Relaxed structures from a DFT study of these cases:
- the reaction Hf(NMe2)4 → HfC8H24N4(H)* (in which the surface's O-H bond parts, with what it took from the surface in brackets; Hf(NMe2)4 = tetrakis(dimethylamido)hafnium) at a full inhibitor layer of ethanol (bound by EtOH + OH* → C2H5O* + H2O; 5.9 per nm²), less one molecule per cell, on amorphous HfO2 with 6.7 OH per nm²
- the reaction O-H* + Hf(NMe2)4 → O-Hf(NMe2)3* + HNMe2 (Hf(NMe2)4 = tetrakis(dimethylamido)hafnium) at a full inhibitor layer of ethanol (bound by EtOH + OH* → C2H5O* + H2O; 5.9 per nm²), less one molecule per cell, on amorphous HfO2 with 6.7 OH per nm²
- tetrakis(dimethylamido)hafnium adsorbed on a full inhibitor layer of ethanol (bound by EtOH + OH* → C2H5O* + H2O; 5.9 per nm²), less one molecule per cell, on amorphous HfO2 with 6.7 OH per nm²
- the reaction [C2H5O]* + Hf(NMe2)4 → NMe2* + [C2H5O]Hf(NMe2)3 (Hf(NMe2)4 = tetrakis(dimethylamido)hafnium) at a full inhibitor layer of ethanol (bound by EtOH + OH* → C2H5O* + H2O; 5.9 per nm²), less one molecule per cell, on amorphous HfO2 with 6.7 OH per nm²
- the reaction [C2H5O]* + Hf(NMe2)4 → NMe2* + [C2H5O]Hf(NMe2)3 (Hf(NMe2)4 = tetrakis(dimethylamido)hafnium) at a full inhibitor layer of ethanol (bound by EtOH + OH* → C2H5O* + H2O; 5.9 per nm²) on amorphous HfO2 with 6.7 OH per nm²
- the reaction O-H* + Hf(NMe2)4 → O-Hf(NMe2)3* + HNMe2 (Hf(NMe2)4 = tetrakis(dimethylamido)hafnium) at a full inhibitor layer of ethanol (bound by EtOH + OH* → C2H5O* + H2O; 5.9 per nm²) on amorphous HfO2 with 6.7 OH per nm²
- tetrakis(dimethylamido)hafnium adsorbed on a full inhibitor layer of ethanol (bound by EtOH + OH* → C2H5O* + H2O; 5.9 per nm²) on amorphous HfO2 with 6.7 OH per nm²
- the reaction Hf(NMe2)4 → HfC8H24N4(H)* (in which the surface's O-H bond parts, with what it took from the surface in brackets; Hf(NMe2)4 = tetrakis(dimethylamido)hafnium) at a full inhibitor layer of ethanol (bound by EtOH + OH* → C2H5O* + H2O; 5.9 per nm²) on amorphous HfO2 with 6.7 OH per nm²

They can include metastable forms and reference structures, such as a clean host or a free molecule. Learned potentials proposed many of the starting structures, and made any amorphous part.

A slab (C20H62Hf29N4O63), relaxed in r2SCAN+rVV10 with the first 49 atoms held:
178
Lattice="11.0452 0 0 -0.3012 10.8186 0 0 0 32.5" pbc="T T F"
H 3.936 6.808 6
O 4.147 7.473 6.655
H 0.503 1.544 7.021
H 2.618 3.776 7.005
O 1.034 0.885 7.479
O 1.971 3.436 7.627
H 6.892 8.544 7.691
O 1.544 9.102 7.869
O 9.528 8.735 8.066
Hf 3.057 7.979 8.209
H 4.377 10.627 8.22
O 2.018 6.307 8.3
O 4.565 9.685 8.312
O 6.901 8.257 8.61
Hf -0.088 9.996 8.559
O 10.165 4.413 8.75
Hf 2.333 1.742 8.914
O 4.261 1.958 8.916
Hf 1.026 4.792 8.981
H 6.879 6.044 8.958
O 9.872 0.572 9.287
O 6.962 5.309 9.578
O 7.571 2.533 9.751
Hf 8.725 8.243 9.782
O 1.72 0.124 9.932
Hf 5.617 9.168 10.042
O 1.548 3.061 10.13
Hf 8.717 4.309 10.109
O 3.958 7.954 10.117
Hf 5.618 2.347 10.356
O 9.403 6.454 10.389
O 10.53 9.066 10.431
O 5.564 0.263 10.567
Hf 8.797 1.012 10.78
O 7.66 9.826 10.836
O 0.983 5.385 10.872
O 5.046 4.194 10.951
O 6.887 7.56 10.973
O 9.74 2.813 11.216
Hf 6.206 5.764 11.69
O 1.466 8.172 11.661
Hf 0.733 10.249 11.7
Hf -0.152 6.857 11.828
Hf 0.517 3.438 11.92
O 7.726 4.499 11.956
O 4.279 2.079 12.061
O 6.846 1.814 12.203
Hf 3.387 7.977 12.179
O 5.192 9.052 12.168
O 9.962 0.19 12.268
O 1.003 1.499 12.366
O 4.176 6.128 12.353
Hf 5.197 0.288 12.649
O 10.267 5.048 12.563
O 2.782 10.187 12.567
Hf 4.019 3.961 12.784
O 9.398 8.118 12.799
Hf 7.353 8.689 12.777
O 2.044 4.074 13.143
O 6.754 6.878 13.456
Hf 7.429 3.137 13.612
O 5.766 4.293 13.642
O 6.669 10.418 13.575
O 0.451 9.92 13.727
O 0.406 6.883 13.886
Hf 10.758 1.077 13.99
O -0.08 3.17 14.175
O 2.996 8.125 14.26
O 8.844 1.769 14.372
O 4.458 0.053 14.547
Hf 10.216 5.153 14.533
O 3.762 2.81 14.703
Hf 10.146 8.602 14.715
O 8.263 4.726 14.815
Hf 2.24 10.094 14.756
O 7.926 8.705 14.934
H 5.487 5.289 14.995
O 1.504 1.258 15.123
O 6.48 1.797 15.06
Hf 1.817 3.385 15.092
O 3.179 5.255 15.184
Hf 7.93 0.138 15.29
Hf 7.509 6.637 15.406
Hf 1.879 6.828 15.362
O 9.648 10.503 15.382
O 9.554 6.828 15.566
Hf 4.7 1.588 15.84
O 0.72 5.053 15.772
O 5.664 5.716 15.879
O 0.981 8.659 15.881
O 3.421 0.104 16.702
H 7.758 3.275 16.714
Hf 4.08 5.001 17.03
O 7.539 0.075 17.218
O 5.085 3.164 17.163
O 2.457 3.53 17.178
H 0.059 0.925 17.254
O 2.704 6.617 17.325
H 5.895 9.033 17.263
O 7.502 6.875 17.373
H 9.366 10.007 17.541
H 9.537 1.581 17.744
H 0.51 3.056 17.668
C 7.421 3.555 17.711
H 7.27 4.634 17.734
H 9.311 7.775 17.747
H 1.896 0.957 17.779
C 2.756 0.304 17.942
H 4.246 9.143 17.873
H 6.315 1.75 18.001
H 0.966 4.71 17.97
C 10.381 0.969 18.07
C 6.154 2.832 18.065
C 1.323 3.686 18.05
C 5.26 8.812 18.118
H 5.253 7.724 18.245
H 2.246 8.398 18.188
C 8.458 7.318 18.276
H 0.294 9.243 18.303
H 2.078 10.161 18.285
H 8.2 3.306 18.428
N 9.607 10.442 18.432
H 9.5 5.447 18.534
C 2.456 7.379 18.508
H 0.406 6.775 18.707
H 3.857 1.951 18.807
H 10.842 1.422 18.947
O 4.679 5.323 18.851
H 8.015 8.089 18.928
H 4.639 0.358 18.973
C 3.685 0.89 18.982
H 5.818 3.049 19.078
C 8.977 6.186 19.147
H 3.365 7.383 19.105
C 10.659 9.63 19.062
C 1.306 6.845 19.317
N 5.768 9.487 19.302
Hf 7.471 10.608 19.313
C 1.608 3.345 19.495
H 10.197 8.813 19.609
H 1.742 2.28 19.661
H 8.15 5.688 19.651
H 1.532 5.865 19.735
H 2.508 3.859 19.839
H 0.169 10.243 19.773
H 5.879 6.543 19.947
H 9.661 6.557 19.911
H 3.258 0.789 19.983
C 5.396 5.562 20.022
H 9.41 2.477 20.113
H 0.767 3.685 20.108
H 6.209 4.828 20.109
H 1.104 7.523 20.151
N 7.535 1.542 20.372
H 3.948 9.541 20.383
C 4.985 9.181 20.479
C 8.52 2.528 20.745
H 8.123 3.552 20.657
H 4.923 8.103 20.669
H 5.594 0.97 20.968
H 7.201 7.737 20.955
N 8.19 9.584 21.006
H 3.682 6.179 21.19
C 6.399 1.642 21.268
H 5.981 2.662 21.272
C 4.523 5.486 21.259
H 9.799 0.379 21.4
H 4.125 4.477 21.388
H 5.422 9.64 21.368
C 7.891 8.298 21.583
H 8.796 7.682 21.721
H 8.849 2.407 21.79
C 9.161 10.256 21.842
H 10.061 9.637 22.008
H 5.105 5.738 22.149
H 6.672 1.402 22.308
H 7.432 8.396 22.583
H 8.757 10.494 22.841

A slab (C12H38Hf28O63), relaxed in r2SCAN+rVV10 with the first 49 atoms held:
141
Lattice="11.0452 0 0 -0.3012 10.8186 0 0 0 30" pbc="T T F"
H 3.936 6.808 6
O 4.147 7.473 6.655
H 0.503 1.544 7.021
H 2.618 3.776 7.005
O 1.034 0.885 7.479
O 1.971 3.436 7.627
H 6.892 8.544 7.691
O 1.544 9.102 7.87
O 9.528 8.735 8.066
Hf 3.057 7.979 8.209
H 4.377 10.627 8.22
O 2.018 6.307 8.3
O 4.565 9.685 8.312
O 6.901 8.257 8.61
Hf -0.088 9.996 8.559
O 10.165 4.413 8.75
Hf 2.333 1.742 8.914
O 4.261 1.958 8.916
Hf 1.026 4.792 8.981
H 6.879 6.044 8.958
O 9.872 0.572 9.287
O 6.962 5.309 9.578
O 7.571 2.533 9.751
Hf 8.725 8.243 9.782
O 1.72 0.124 9.932
Hf 5.617 9.168 10.042
O 1.548 3.061 10.13
Hf 8.717 4.309 10.109
O 3.958 7.954 10.117
Hf 5.618 2.347 10.356
O 9.403 6.454 10.389
O 10.53 9.066 10.431
O 5.564 0.263 10.567
Hf 8.797 1.012 10.78
O 7.66 9.826 10.836
O 0.983 5.385 10.872
O 5.046 4.194 10.951
O 6.887 7.56 10.973
O 9.74 2.813 11.216
Hf 6.206 5.764 11.69
O 1.466 8.172 11.661
Hf 0.733 10.249 11.7
Hf -0.152 6.857 11.828
Hf 0.517 3.438 11.92
O 7.726 4.499 11.956
O 4.279 2.079 12.061
O 6.846 1.814 12.203
Hf 3.387 7.977 12.179
O 5.192 9.052 12.168
O 9.971 0.177 12.261
O 4.174 6.121 12.349
O 0.999 1.493 12.353
Hf 5.148 0.294 12.633
O 10.28 5.038 12.587
O 2.786 10.191 12.552
Hf 4.039 3.96 12.82
O 9.406 8.108 12.802
Hf 7.377 8.683 12.751
O 2.071 4.002 13.154
O 6.755 6.883 13.466
O 6.705 10.46 13.478
Hf 7.475 3.15 13.586
O 5.801 4.313 13.621
O 0.452 9.915 13.735
O 0.397 6.87 13.898
Hf 10.786 1.072 13.991
O -0.057 3.16 14.212
O 3.017 8.119 14.242
O 8.859 1.749 14.283
O 4.461 0.046 14.54
Hf 10.241 5.15 14.568
Hf 10.153 8.609 14.742
O 8.294 4.707 14.837
Hf 2.242 10.09 14.777
O 3.861 2.794 14.882
O 7.915 8.75 14.873
O 6.535 1.878 15.007
H 5.697 5 14.964
Hf 7.89 0.154 15.132
O 1.549 1.235 15.09
Hf 1.875 3.35 15.124
O 3.227 5.212 15.135
Hf 1.933 6.792 15.339
Hf 7.476 6.658 15.391
O 9.61 10.526 15.387
O 9.509 6.841 15.602
O 0.761 5.045 15.801
Hf 4.849 1.446 15.949
O 5.812 5.452 15.873
O 0.992 8.614 15.854
O 6.505 0.03 16.713
O 3.11 10.809 16.729
Hf 4.182 4.874 16.971
H 5.997 9.982 17.081
H 7.825 3.01 17.155
O 2.494 3.523 17.196
O 2.922 6.628 17.204
O 7.13 7.37 17.223
H 0.851 0.647 17.43
O 5.136 2.939 17.431
H 8.447 8.952 17.446
H 2.804 8.583 17.779
H 7.326 4.505 17.946
H 0.823 9.809 17.945
C 2.882 0.247 18.033
H 0.737 2.863 18.046
C 7.908 8.195 18.044
C 1.388 0.028 18.149
C 7.442 3.429 18.088
H 0.99 4.608 18.101
C 1.49 3.642 18.216
H 9.576 6.849 18.186
C 2.882 7.602 18.249
H 3.122 1.284 18.298
C 6.123 2.787 18.466
H 6.267 1.716 18.645
H 0.774 7.397 18.599
O 4.846 5.406 18.714
H 7.249 8.757 18.726
H 3.826 7.557 18.795
H 3.11 10.424 18.752
H 8.178 3.258 18.879
C 8.916 7.402 18.857
H 1.059 0.287 19.16
C 1.706 7.364 19.167
H 5.722 3.232 19.38
H 8.408 6.688 19.507
H 5.787 7.027 19.533
H 9.524 8.067 19.476
C 2.071 3.511 19.608
H 1.782 6.392 19.657
H 2.491 2.52 19.786
H 2.861 4.248 19.764
C 5.551 5.983 19.772
H 6.515 5.468 19.882
H 1.661 8.137 19.938
H 1.286 3.688 20.347
H 3.826 6.419 21.004
C 4.782 5.897 21.078
H 4.583 4.856 21.341
H 5.36 6.35 21.886

A slab (C20H62Hf29N4O63), relaxed in r2SCAN+rVV10 with the first 49 atoms held:
178
Lattice="11.0452 0 0 -0.3012 10.8186 0 0 0 32.5" pbc="T T F"
H 3.936 6.808 6
O 4.147 7.473 6.655
H 0.503 1.544 7.021
H 2.618 3.776 7.005
O 1.034 0.885 7.479
O 1.971 3.436 7.627
H 6.892 8.544 7.691
O 1.544 9.102 7.869
O 9.528 8.735 8.066
Hf 3.057 7.979 8.209
H 4.377 10.627 8.22
O 2.018 6.307 8.3
O 4.565 9.685 8.312
O 6.901 8.257 8.61
Hf -0.088 9.996 8.559
O 10.165 4.413 8.75
Hf 2.333 1.742 8.914
O 4.261 1.958 8.916
Hf 1.026 4.792 8.981
H 6.879 6.044 8.958
O 9.872 0.572 9.287
O 6.962 5.309 9.578
O 7.571 2.533 9.751
Hf 8.725 8.243 9.782
O 1.72 0.124 9.932
Hf 5.617 9.168 10.042
O 1.548 3.061 10.13
Hf 8.717 4.309 10.109
O 3.958 7.954 10.117
Hf 5.618 2.347 10.356
O 9.403 6.454 10.389
O 10.53 9.066 10.431
O 5.564 0.263 10.567
Hf 8.797 1.012 10.78
O 7.66 9.826 10.836
O 0.983 5.385 10.872
O 5.046 4.194 10.951
O 6.887 7.56 10.973
O 9.74 2.813 11.216
Hf 6.206 5.764 11.69
O 1.466 8.172 11.661
Hf 0.733 10.249 11.7
Hf -0.152 6.857 11.828
Hf 0.517 3.438 11.92
O 7.726 4.499 11.956
O 4.279 2.079 12.061
O 6.846 1.814 12.203
Hf 3.387 7.977 12.179
O 5.192 9.052 12.168
O 9.911 0.182 12.295
O 0.956 1.468 12.339
O 4.159 6.113 12.329
O 10.273 5.027 12.56
O 2.768 10.182 12.559
Hf 5.186 0.316 12.665
Hf 4.033 4.004 12.766
O 9.397 8.102 12.813
Hf 7.366 8.656 12.771
O 2.093 3.868 13.167
O 6.759 6.848 13.467
O 6.697 10.421 13.508
Hf 7.444 3.128 13.597
O 5.766 4.301 13.62
O 0.423 9.901 13.729
O 0.424 6.828 13.866
Hf 10.742 1.062 13.995
O -0.079 3.142 14.189
O 3.014 8.105 14.244
O 8.828 1.763 14.392
O 4.416 0.043 14.55
Hf 10.247 5.12 14.536
Hf 10.146 8.602 14.744
O 6.391 1.842 14.818
O 8.286 4.701 14.836
Hf 2.219 10.077 14.762
H 5.663 5.062 14.943
O 7.885 8.689 14.946
O 3.2 5.183 15.049
O 1.533 1.216 15.071
Hf 7.85 0.138 15.188
Hf 1.865 3.311 15.163
O 3.875 2.868 15.346
Hf 1.932 6.765 15.324
Hf 7.521 6.593 15.428
O 9.592 10.498 15.409
O 9.552 6.807 15.544
O 0.75 5.012 15.787
O 0.968 8.585 15.848
O 5.785 5.458 15.873
Hf 4.948 1.282 16.057
O 3.057 10.746 16.742
O 6.62 0.213 16.773
Hf 4.149 4.66 16.863
H 7.722 2.538 17.178
O 2.928 6.515 17.166
O 2.342 3.526 17.287
O 7.602 6.832 17.432
H 0.816 0.765 17.46
O 5.116 2.775 17.59
H 7.4 4.191 17.699
H 3.028 8.5 17.657
H 9.786 5.256 17.819
H 9.425 7.736 17.797
H 0.692 9.867 17.821
H 8.726 9.724 17.868
C 2.816 0.191 18.03
C 7.453 3.155 18.037
C 1.309 0.049 18.12
H 0.448 3.286 18.066
H 7.126 0.144 18.207
H 1.107 4.911 18.182
C 3.016 7.529 18.161
H 3.091 1.215 18.318
C 1.368 3.855 18.269
C 8.692 7.066 18.274
H 6.537 8.711 18.363
H 9.438 0.472 18.565
C 6.109 2.737 18.589
O 4.8 5.246 18.636
H 0.909 7.558 18.587
C 9.422 5.803 18.691
H 3.962 7.414 18.691
H 8.235 3.072 18.793
H 2.988 10.328 18.755
C 8.657 10.333 18.772
H 6.157 1.698 18.971
C 1.853 7.459 19.129
N 7.243 10.571 19.124
H 0.994 0.234 19.154
H 8.35 7.572 19.189
H 8.761 5.151 19.261
H 10.282 6.057 19.317
C 6.459 9.319 19.269
H 5.81 3.37 19.429
H 5.8 6.86 19.393
H 5.405 9.58 19.415
C 5.579 5.813 19.632
H 9.188 9.82 19.577
C 1.88 3.543 19.661
H 6.562 5.318 19.676
H 1.853 6.508 19.666
H 1.974 2.467 19.819
H 2.861 4.003 19.805
H 1.915 8.271 19.86
H 6.812 8.735 20.12
H 4.311 1.403 20.154
H 9.922 3.307 20.218
H 10.087 1.563 20.43
H 1.199 3.945 20.417
C 9.767 2.485 20.929
C 4.906 5.724 20.993
H 3.945 6.244 20.984
Hf 7.307 0.739 21.086
C 4.201 1.303 21.233
H 8.043 4.493 21.302
H 4.72 4.68 21.265
H 3.464 0.507 21.423
N 8.382 2.409 21.357
H 3.775 2.243 21.607
H 10.443 2.65 21.78
H 5.539 6.171 21.766
N 5.471 1.02 21.871
C 7.953 3.642 21.991
H 6.909 3.57 22.301
N 7.902 10.171 22.251
H 10.133 0.178 22.372
H 7.564 8.084 22.393
H 6.101 9.081 22.395
H 9.785 9.227 22.406
C 7.138 9.037 22.74
C 9.266 10.138 22.736
H 8.565 3.868 22.876
C 5.334 0.949 23.317
H 4.64 0.151 23.619
H 4.948 1.895 23.723
H 6.299 0.75 23.793
H 7.12 9.009 23.839
H 9.303 10.154 23.835

A slab (C20H62Hf29N4O63), relaxed in r2SCAN+rVV10 with the first 49 atoms held:
178
Lattice="11.0452 0 0 -0.3012 10.8186 0 0 0 32.5" pbc="T T F"
H 3.936 6.808 6
O 4.147 7.473 6.655
H 0.503 1.544 7.021
H 2.618 3.776 7.005
O 1.034 0.885 7.479
O 1.971 3.436 7.627
H 6.892 8.544 7.691
O 1.544 9.102 7.869
O 9.528 8.735 8.066
Hf 3.057 7.979 8.209
H 4.377 10.627 8.22
O 2.018 6.307 8.3
O 4.565 9.685 8.312
O 6.901 8.257 8.61
Hf -0.088 9.996 8.559
O 10.165 4.413 8.75
Hf 2.333 1.742 8.914
O 4.261 1.958 8.916
Hf 1.026 4.792 8.981
H 6.879 6.044 8.958
O 9.872 0.572 9.287
O 6.962 5.309 9.578
O 7.571 2.533 9.751
Hf 8.725 8.243 9.782
O 1.72 0.124 9.932
Hf 5.617 9.168 10.042
O 1.548 3.061 10.13
Hf 8.717 4.309 10.109
O 3.958 7.954 10.117
Hf 5.618 2.347 10.356
O 9.403 6.454 10.389
O 10.53 9.066 10.431
O 5.564 0.263 10.567
Hf 8.797 1.012 10.78
O 7.66 9.826 10.836
O 0.983 5.385 10.872
O 5.046 4.194 10.951
O 6.887 7.56 10.973
O 9.74 2.813 11.216
Hf 6.206 5.764 11.69
O 1.466 8.172 11.661
Hf 0.733 10.249 11.7
Hf -0.152 6.857 11.828
Hf 0.517 3.438 11.92
O 7.726 4.499 11.956
O 4.279 2.079 12.061
O 6.846 1.814 12.203
Hf 3.387 7.977 12.179
O 5.192 9.052 12.168
O 9.913 0.183 12.294
O 0.96 1.469 12.342
O 4.16 6.114 12.33
O 10.273 5.028 12.561
O 2.766 10.183 12.561
Hf 5.189 0.318 12.666
Hf 4.036 4 12.774
O 9.397 8.104 12.815
Hf 7.365 8.654 12.773
O 2.093 3.88 13.165
O 6.765 6.845 13.468
O 6.698 10.418 13.508
Hf 7.447 3.133 13.594
O 5.772 4.31 13.62
O 0.423 9.902 13.729
O 0.423 6.832 13.867
Hf 10.742 1.062 13.994
O -0.077 3.142 14.184
O 3.012 8.109 14.245
O 8.831 1.769 14.391
O 4.414 0.044 14.548
Hf 10.249 5.12 14.537
Hf 10.145 8.605 14.744
O 6.391 1.844 14.803
O 8.289 4.701 14.839
Hf 2.219 10.079 14.762
H 5.663 5.073 14.943
O 7.884 8.686 14.954
O 1.53 1.214 15.078
O 3.2 5.196 15.052
Hf 7.849 0.146 15.185
Hf 1.865 3.308 15.156
O 3.874 2.873 15.301
Hf 1.927 6.77 15.323
Hf 7.527 6.59 15.43
O 9.59 10.5 15.407
O 9.558 6.808 15.547
O 0.751 5.01 15.785
O 5.784 5.47 15.875
O 0.968 8.593 15.852
Hf 4.95 1.295 16.047
O 6.622 0.236 16.766
O 3.078 10.757 16.754
Hf 4.144 4.672 16.856
O 2.911 6.521 17.171
H 7.732 2.475 17.288
O 2.346 3.517 17.278
O 7.622 6.791 17.442
H 0.879 0.815 17.526
O 5.107 2.804 17.55
H 2.992 8.503 17.671
H 7.41 4.14 17.775
H 9.454 7.677 17.804
H 8.747 9.776 17.772
H 0.725 9.904 17.833
H 9.766 5.184 17.886
H 0.446 3.258 18.037
C 2.87 0.183 18.057
C 7.423 3.106 18.124
C 1.361 0.07 18.161
H 7.148 0.185 18.24
H 1.091 4.888 18.167
C 2.977 7.53 18.17
H 6.689 8.658 18.219
C 1.359 3.833 18.252
C 8.708 7.027 18.289
H 3.178 1.193 18.371
H 9.457 0.471 18.586
C 6.044 2.716 18.603
O 4.771 5.257 18.641
H 0.863 7.539 18.559
C 9.413 5.763 18.743
H 3.915 7.419 18.717
C 8.682 10.316 18.72
H 3.037 10.291 18.759
H 8.158 3.014 18.926
H 6.029 1.684 18.988
C 1.798 7.45 19.118
C 6.47 9.267 19.1
H 5.412 9.533 19.09
N 7.267 10.521 19.1
H 1.054 0.228 19.202
H 8.365 7.559 19.19
H 8.741 5.139 19.332
H 5.721 3.366 19.42
H 10.279 6.02 19.361
H 5.792 6.861 19.384
H 9.221 9.747 19.479
C 5.548 5.822 19.636
C 1.85 3.52 19.652
H 6.522 5.311 19.7
H 1.797 6.5 19.658
H 1.976 2.446 19.798
H 2.811 4.011 19.827
H 1.837 8.265 19.848
H 6.689 8.665 19.986
H 9.689 3.166 20.383
H 1.133 3.888 20.392
H 9.988 1.449 20.647
H 3.729 1.211 20.735
C 4.855 5.765 20.99
H 3.918 6.327 20.97
C 9.578 2.353 21.112
Hf 7.347 0.371 21.187
H 5.052 2.274 21.193
H 3.571 9.642 21.163
H 7.621 4.197 21.285
H 4.617 4.732 21.259
C 4.503 1.379 21.494
N 8.188 2.17 21.503
N 5.384 0.227 21.604
H 5.496 6.18 21.775
H 8.547 7.744 21.822
C 4.332 9.849 21.929
H 10.212 2.595 21.978
C 7.626 3.395 22.037
H 6.838 8.158 21.964
H 4.981 8.975 21.994
H 10.259 9.505 22.188
N 8.16 9.8 22.151
C 7.832 8.398 22.342
H 4.003 1.595 22.449
H 6.599 3.242 22.373
H 10.023 0.314 22.645
C 9.475 10.074 22.71
H 8.209 3.75 22.898
H 3.815 9.951 22.893
H 7.851 8.131 23.408
H 9.515 9.79 23.77

A slab (C20H62Hf29N4O63), relaxed in r2SCAN+rVV10 with the first 49 atoms held:
178
Lattice="11.0452 0 0 -0.3012 10.8186 0 0 0 32.5" pbc="T T F"
H 3.936 6.808 6
O 4.147 7.473 6.655
H 0.503 1.544 7.021
H 2.618 3.776 7.005
O 1.034 0.885 7.479
O 1.971 3.436 7.627
H 6.892 8.544 7.691
O 1.544 9.102 7.869
O 9.528 8.735 8.066
Hf 3.057 7.979 8.209
H 4.377 10.627 8.22
O 2.018 6.307 8.3
O 4.565 9.685 8.312
O 6.901 8.257 8.61
Hf -0.088 9.996 8.559
O 10.165 4.413 8.75
Hf 2.333 1.742 8.914
O 4.261 1.958 8.916
Hf 1.026 4.792 8.981
H 6.879 6.044 8.958
O 9.872 0.572 9.287
O 6.962 5.309 9.578
O 7.571 2.533 9.751
Hf 8.725 8.243 9.782
O 1.72 0.124 9.932
Hf 5.617 9.168 10.042
O 1.548 3.061 10.13
Hf 8.717 4.309 10.109
O 3.958 7.954 10.117
Hf 5.618 2.347 10.356
O 9.403 6.454 10.389
O 10.53 9.066 10.431
O 5.564 0.263 10.567
Hf 8.797 1.012 10.78
O 7.66 9.826 10.836
O 0.983 5.385 10.872
O 5.046 4.194 10.951
O 6.887 7.56 10.973
O 9.74 2.813 11.216
Hf 6.206 5.764 11.69
O 1.466 8.172 11.661
Hf 0.733 10.249 11.7
Hf -0.152 6.857 11.828
Hf 0.517 3.438 11.92
O 7.726 4.499 11.956
O 4.279 2.079 12.061
O 6.846 1.814 12.203
Hf 3.387 7.977 12.179
O 5.192 9.052 12.168
O 9.973 0.182 12.262
O 4.172 6.122 12.348
O 1.006 1.492 12.358
Hf 5.172 0.302 12.632
O 10.278 5.041 12.586
O 2.782 10.183 12.559
Hf 4.042 3.958 12.814
O 9.408 8.101 12.804
Hf 7.375 8.677 12.757
O 2.072 4.024 13.148
O 6.74 6.884 13.479
O 6.713 10.464 13.471
Hf 7.464 3.162 13.587
O 5.796 4.33 13.619
O 0.443 9.908 13.736
O 0.395 6.869 13.909
Hf 10.786 1.068 13.995
O -0.06 3.156 14.19
O 8.859 1.757 14.289
O 3.012 8.102 14.253
O 4.479 0.039 14.527
Hf 10.234 5.151 14.567
Hf 10.145 8.612 14.75
Hf 2.256 10.076 14.753
O 3.854 2.801 14.852
O 8.287 4.706 14.858
O 7.917 8.76 14.856
O 6.513 1.893 14.97
H 5.614 5.055 15.013
Hf 7.894 0.165 15.126
O 1.545 1.228 15.106
Hf 1.865 3.339 15.101
O 3.204 5.213 15.186
Hf 7.482 6.651 15.412
Hf 1.907 6.793 15.363
O 9.606 10.529 15.397
O 9.513 6.837 15.614
O 0.744 5.026 15.799
Hf 4.842 1.456 15.926
O 5.749 5.484 15.917
O 0.99 8.624 15.873
O 6.53 0.137 16.716
H 5.367 8.305 16.749
O 3.129 10.753 16.681
Hf 4.113 4.838 17.02
H 7.81 3.311 17.149
O 2.466 3.446 17.175
H 6.029 10.137 17.186
O 2.81 6.555 17.283
N 7.182 7.389 17.321
O 5.133 2.93 17.423
C 5.919 7.99 17.648
H 2.107 1 17.843
H 0.703 2.579 17.792
C 2.653 0.054 17.866
H 1.601 10.077 17.864
H 0.795 4.327 18.007
H 7.147 4.691 18.027
C 1.368 3.401 18.099
C 7.382 3.627 18.103
H 9.063 6.971 18.133
H 2.496 8.389 18.118
H 5.242 7.326 18.196
H 10.098 9.983 18.231
H 6.055 8.871 18.309
C 6.149 2.814 18.436
H 0.404 7.073 18.444
C 2.546 7.349 18.44
C 8.091 7.367 18.438
H 6.417 1.757 18.525
H 8.153 0.108 18.762
H 8.133 3.496 18.887
O 4.635 5.245 18.864
H 8.258 8.377 18.85
H 0.112 0.489 19.133
H 4.229 0.822 19.133
C 1.257 6.947 19.116
H 3.384 7.241 19.131
H 3.824 9.872 19.092
C 3.236 10.793 19.096
C 10.402 10.31 19.239
H 7.734 6.741 19.272
H 5.712 3.134 19.386
H 1.299 5.907 19.442
C 1.834 3.194 19.519
H 2.384 2.261 19.635
H 0.147 9.63 19.578
H 8.903 1.431 19.661
C 8.547 0.393 19.751
H 2.488 4.011 19.822
H 1.084 7.563 20.003
H 2.634 10.811 20.009
H 9.99 5.55 20.093
C 5.184 5.634 20.087
H 5.294 6.728 20.12
H 0.971 3.176 20.191
H 6.201 5.224 20.177
N 9.303 10.33 20.18
H 7.719 0.381 20.463
C 9.665 5.8 21.112
H 6.837 8.369 21.059
H 8.636 5.426 21.216
H 3.346 5.618 21.228
H 4.257 4.101 21.304
C 4.349 5.188 21.274
O 9.676 7.186 21.275
Hf 9.406 9.046 21.749
H 0.646 0.667 21.896
H 5.766 9.521 21.865
H 10.534 4.036 22.008
H 0.551 5.457 22.01
C 6.533 8.751 22.045
C 10.564 5.122 22.128
H 4.82 5.518 22.203
H 1.778 10.608 22.468
H 6.05 7.919 22.581
C 1.036 0.05 22.708
N 7.673 9.28 22.766
N -0.083 9.689 22.882
H 10.238 5.362 23.142
H 1.061 0.663 23.621
H 1.451 8.48 23.715
C 0.425 8.82 23.925
H -0.2 7.926 24.024
H 6.609 10.636 23.984
C 7.319 9.799 24.064
H 8.208 10.163 24.581
H 6.844 9.032 24.695
H 0.439 9.323 24.903
